Relaxed crystal structures

AcAl4 (I4/mmm), relaxed in r2SCAN:
{"group": "I4/mmm", "cell": {"a": 4.532, "c": 10.913}, "sites": [["Ac", "2a", 0, 0, 0], ["Al", "4d", 0, 0.5, 0.25], ["Al", "4e", 0, 0, 0.3796]]}

AcAl4 (Imma), relaxed in r2SCAN:
{"group": "Imma", "cell": {"a": 4.533, "b": 7.058, "c": 14.054}, "sites": [["Ac", "4e", 0, 0.25, 0.1205], ["Al", "4e", 0, 0.25, 0.8837], ["Al", "4b", 0, 0, 0.5], ["Al", "8h", 0, 0.9368, 0.3038]]}

AcAl4 (P-6m2), relaxed in r2SCAN:
{"group": "P-6m2", "cell": {"a": 5.728, "c": 4.137}, "sites": [["Ac", "1a", 0, 0, 0], ["Al", "1c", "1/3", "2/3", 0], ["Al", "3k", 0.5074, 0.4926, 0.5]]}
